Relaxed structures: Fm-3m Ag(111) on R-3 CrI3(0001)

16 cells of Ag(111) on 3 of CrI3(0001), with [01-1] along [01-10]; the film is strained by +3.4% and +3.4% in the plane and −2.5% along its normal. The learned potential PET-MAD placed the film on the substrate, for up to three pairs of terminations. DFT then relaxed up to 6 Å on each side of the interface, with the rest of the substrate held and the rest of the film rigid, and the same atoms of each slab alone.

The strained slab of Fm-3m Ag(111) alone (Ag80), relaxed in r2SCAN+rVV10:
80
Lattice="10.3368 5.9679 0 -10.3368 5.9679 0 0 0 22.4" pbc="T T F"
Ag -0.225 1.718 6.629
Ag -2.809 3.209 6.63
Ag 2.358 3.21 6.627
Ag -5.395 4.704 6.629
Ag -0.23 4.702 6.629
Ag 4.938 4.708 6.628
Ag -7.981 6.197 6.63
Ag -2.81 6.203 6.631
Ag 2.354 6.194 6.625
Ag 7.526 6.196 6.63
Ag -5.391 7.684 6.63
Ag -0.223 7.686 6.631
Ag 4.943 7.688 6.632
Ag -2.809 9.182 6.63
Ag 2.358 9.18 6.63
Ag -0.224 10.67 6.629
Ag -1.946 1.72 8.915
Ag -4.531 3.208 8.914
Ag 0.638 3.208 8.914
Ag -7.113 4.702 8.915
Ag -1.95 4.704 8.914
Ag 3.22 4.704 8.915
Ag -9.7 6.192 8.916
Ag -4.53 6.193 8.915
Ag 0.639 6.191 8.915
Ag 5.808 6.193 8.916
Ag -7.112 7.689 8.914
Ag -1.946 7.688 8.915
Ag 3.22 7.685 8.914
Ag -4.534 9.18 8.913
Ag 0.634 9.181 8.915
Ag -1.947 10.67 8.914
Ag 1.498 1.716 11.198
Ag -1.086 3.208 11.198
Ag 4.082 3.208 11.198
Ag -3.67 4.7 11.198
Ag 1.498 4.7 11.198
Ag 6.666 4.7 11.198
Ag -6.255 6.192 11.198
Ag -1.086 6.192 11.198
Ag 4.082 6.192 11.198
Ag 9.25 6.192 11.198
Ag -3.67 7.684 11.198
Ag 1.498 7.684 11.198
Ag 6.666 7.684 11.198
Ag -1.086 9.176 11.198
Ag 4.082 9.176 11.198
Ag 1.498 10.668 11.198
Ag -0.222 1.716 13.486
Ag -2.806 3.208 13.486
Ag 2.362 3.208 13.486
Ag -5.39 4.7 13.486
Ag -0.222 4.7 13.486
Ag 4.946 4.7 13.486
Ag -7.975 6.192 13.486
Ag -2.806 6.192 13.486
Ag 2.362 6.192 13.486
Ag 7.531 6.192 13.486
Ag -5.39 7.684 13.486
Ag -0.222 7.684 13.486
Ag 4.946 7.684 13.486
Ag -2.806 9.176 13.486
Ag 2.362 9.176 13.486
Ag -0.222 10.668 13.486
Ag -1.947 1.717 15.775
Ag -4.532 3.209 15.775
Ag 0.637 3.209 15.775
Ag -7.116 4.701 15.775
Ag -1.947 4.701 15.775
Ag 3.221 4.701 15.775
Ag -9.7 6.193 15.775
Ag -4.532 6.193 15.775
Ag 0.637 6.193 15.775
Ag 5.805 6.193 15.775
Ag -7.116 7.685 15.775
Ag -1.947 7.685 15.775
Ag 3.221 7.685 15.775
Ag -4.532 9.177 15.775
Ag 0.637 9.177 15.775
Ag -1.947 10.669 15.775
